Relaxed crystal structures

TbHf4N6 (Cmcm), relaxed in r2SCAN:
{"group": "Cmcm", "cell": {"a": 3.172, "b": 10.59, "c": 16.286}, "sites": [["Tb", "4c", 0, 0.1478, 0.25], ["Hf", "8f", 0, 0.1066, 0.6378], ["Hf", "8f", 0, 0.3694, 0.5479], ["N", "4a", 0, 0, 0], ["N", "4c", 0, 0.8102, 0.25], ["N", "8f", 0, 0.2707, 0.0817], ["N", "8f", 0, 0.4661, 0.6584]]}

Hf2BiN (P63/mmc), relaxed in r2SCAN:
{"group": "P6_3/mmc", "cell": {"a": 3.482, "c": 13.391}, "sites": [["Hf", "4f", "1/3", "2/3", 0.5815], ["N", "2a", 0, 0, 0], ["Bi", "2c", "1/3", "2/3", 0.25]]}

Hf2CuAs (P21/m), relaxed in r2SCAN:
{"group": "P2_1/m", "cell": {"a": 5.305, "b": 3.677, "c": 7.597, "beta": 110.33}, "sites": [["Hf", "2e", 0.2155, 0.25, 0.4239], ["Hf", "2e", 0.7282, 0.25, 0.9291], ["Cu", "2e", 0.1329, 0.25, 0.7898], ["As", "2e", 0.6331, 0.25, 0.2904]]}
